Relaxed structures from a DFT study of Y in place of Hf paired with a vacancy of O at the 180° domain wall on (010) in polar orthorhombic (Pca21) Hf0.5Zr0.5O2

They can include metastable forms and reference structures, such as a clean host or a free molecule. Learned potentials proposed many of the starting structures, and made any amorphous part.

The defect with the wall at one place (Hf35O143YZr36, charge +1), relaxed in r2SCAN+rVV10:
215
Lattice="5.0629 5.2509 0 -5.0629 5.2509 0 -0.0001 0.0004 45.5355" pbc="T T T"
O 1.209 3.771 0
O -1.302 4.092 0.02
O 3.761 4.092 0.02
O -3.859 6.318 0.021
O 1.204 6.318 0.021
O 1.209 9.022 0
Hf -0.003 2.548 1.208
Zr -2.499 5.337 1.23
Zr 2.564 5.337 1.23
Hf -0.003 7.798 1.208
O 1.723 1.945 2.239
O 1.723 7.196 2.239
O -0.803 6.046 2.276
O 4.26 6.046 2.276
O -0.876 3.45 2.806
O -0.876 8.701 2.806
O -3.408 4.539 2.855
O 1.655 4.539 2.855
Zr -2.602 2.787 3.879
Zr 2.461 2.787 3.879
Hf -0.073 5.119 3.896
Hf -0.073 10.37 3.896
O -1.321 1.438 4.897
O -3.867 6.47 4.894
O 1.196 6.47 4.894
O -1.321 6.689 4.897
O 1.206 3.85 5.26
O -1.309 4.055 5.259
O 3.754 4.055 5.259
O 1.206 9.101 5.26
Hf -0.061 2.478 6.235
Zr -2.592 5.422 6.241
Zr 2.471 5.422 6.241
Hf -0.061 7.729 6.235
O 1.759 1.962 7.23
O 1.758 7.213 7.23
O -0.762 5.985 7.257
O 4.301 5.985 7.256
O -0.761 3.353 7.94
O -0.76 8.604 7.94
O -3.302 4.592 7.967
O 1.762 4.592 7.967
Zr -2.6 2.8 8.918
Zr 2.463 2.8 8.919
Hf -0.069 5.093 8.926
Hf -0.07 10.344 8.926
O 1.184 1.237 9.915
O -1.334 1.407 9.917
O 1.183 6.487 9.915
O -1.333 6.658 9.92
O 1.199 3.858 10.316
O -1.317 4.036 10.313
O 3.746 4.035 10.315
O 1.199 9.11 10.315
Hf -0.074 2.466 11.254
Zr -2.603 5.421 11.26
Zr 2.459 5.422 11.262
Hf -0.071 7.718 11.257
O 1.752 1.955 12.26
O -0.765 5.979 12.288
O 4.302 5.976 12.284
O 1.762 7.212 12.255
O -0.747 3.338 12.977
O -3.289 4.595 13.008
O 1.772 4.592 13.007
O -0.745 8.592 12.981
Zr -2.595 2.798 13.943
Zr 2.465 2.796 13.937
Hf -0.068 5.085 13.95
Hf -0.058 10.343 13.948
O -1.332 1.402 14.949
O 1.18 6.485 14.937
O -3.87 6.481 14.967
O -1.341 6.656 14.953
O -1.314 4.038 15.339
O 3.753 4.032 15.337
O 1.209 3.843 15.354
O 1.208 9.107 15.358
Hf -0.07 2.455 16.293
Zr -2.598 5.414 16.298
Zr 2.469 5.407 16.273
Hf -0.082 7.723 16.266
O -0.765 5.996 17.314
O 4.298 5.963 17.318
O 1.727 7.189 17.269
O 1.717 1.926 17.378
O -0.771 3.357 17.97
O 1.786 4.58 18.025
O -0.73 8.612 18.013
O -3.278 4.618 18.07
Zr -2.63 2.757 18.923
Hf -0.016 5.095 18.936
Zr 2.512 2.798 19.009
Hf -0.043 10.344 19.003
O -1.328 1.413 19.89
O 1.21 6.431 20.01
O -1.306 6.64 19.984
O -1.301 3.998 20.286
O -3.844 6.483 20.314
O 1.214 3.792 20.39
O 3.765 4.059 20.36
O 1.218 9.037 20.353
Hf -0.216 2.508 21.247
Zr -2.493 5.253 21.303
Zr 2.478 5.405 21.39
Hf -0.067 7.709 21.376
O 4.234 6.089 22.278
O -0.86 6.013 22.394
O 1.702 7.176 22.401
O -0.757 3.384 22.992
O 1.709 4.418 23.024
O -3.219 4.653 23.02
O -0.902 8.59 22.979
Zr -2.561 2.833 24.102
Hf -0.032 5.149 24.091
Y -0.044 10.434 24.082
Zr 2.584 2.925 24.309
O 1.324 1.396 25.038
O 1.267 6.505 25.058
O -1.207 6.721 25.1
O -1.306 1.553 25.162
O -1.279 4.137 25.388
O 1.208 3.98 25.499
O 1.272 9.119 25.473
O 3.73 4.032 25.554
Hf -0.028 2.565 26.478
Zr -2.553 5.46 26.48
Zr 2.491 5.5 26.526
Hf 0.001 7.78 26.501
O -0.783 0.845 27.525
O 1.727 1.978 27.474
O -0.808 6.09 27.535
O 1.715 7.209 27.521
O -0.786 3.469 28.075
O -3.3 4.627 28.116
O 1.771 4.622 28.149
O -0.743 8.686 28.12
Zr -2.474 2.768 29.172
Zr 2.587 2.753 29.153
Hf 0.018 5.213 29.181
Hf 0.017 10.455 29.171
O -1.249 1.51 30.307
O 1.198 3.72 30.343
O -3.805 6.426 30.349
O -1.253 6.755 30.321
O 1.204 8.982 30.345
O -1.311 4.213 30.38
O 3.749 4.212 30.386
O 1.255 6.432 30.362
Hf -0.085 2.706 31.59
Zr -2.67 5.183 31.623
Zr 2.392 5.174 31.623
Hf -0.086 7.961 31.589
O -1.805 3.316 32.595
O 0.726 4.433 32.648
O -1.804 8.567 32.601
O 0.728 9.686 32.648
O 0.842 1.76 33.121
O 0.835 7.015 33.127
O -1.693 5.988 33.184
O 3.372 5.991 33.177
Hf -0.012 0.124 34.275
Hf -0.011 5.375 34.276
Zr -2.543 7.714 34.255
Zr 2.518 7.716 34.251
O -1.298 4.036 35.247
O 3.765 4.037 35.248
O 1.218 3.793 35.252
O 1.218 9.044 35.252
O -1.286 1.398 35.6
O -3.833 6.435 35.599
O 1.231 6.436 35.6
O -1.285 6.648 35.604
Hf -0.034 2.761 36.617
Zr -2.567 5.07 36.624
Zr 2.496 5.071 36.624
Hf -0.032 8.012 36.618
O -1.845 3.28 37.591
O 0.677 4.5 37.618
O -1.845 8.531 37.592
O 0.677 9.751 37.618
O 0.682 1.868 38.279
O -1.839 5.909 38.306
O 3.225 5.91 38.305
O 0.683 7.119 38.279
Hf -0.035 0.131 39.304
Hf -0.035 5.382 39.304
Zr -2.567 7.695 39.297
Zr 2.496 7.695 39.297
O 1.213 3.803 40.294
O -1.301 4.017 40.292
O 3.762 4.017 40.292
O 1.213 9.054 40.294
O -3.843 6.421 40.648
O 1.22 6.42 40.648
O -1.297 1.397 40.651
O -1.297 6.648 40.651
Hf -0.025 2.742 41.647
Hf -0.025 7.993 41.647
Zr -2.559 5.077 41.663
Zr 2.504 5.077 41.663
O -1.741 3.332 42.701
O -1.741 8.583 42.701
O 0.79 4.403 42.752
O 0.79 9.654 42.752
O 0.706 1.811 43.268
O -1.821 5.922 43.305
O 3.242 5.922 43.305
O 0.706 7.062 43.268
Zr 2.394 2.528 44.308
Hf -0.1 5.313 44.332
Hf 4.963 5.314 44.332
Zr 2.393 7.779 44.308
O -1.314 1.546 45.525
O -1.314 6.797 45.525
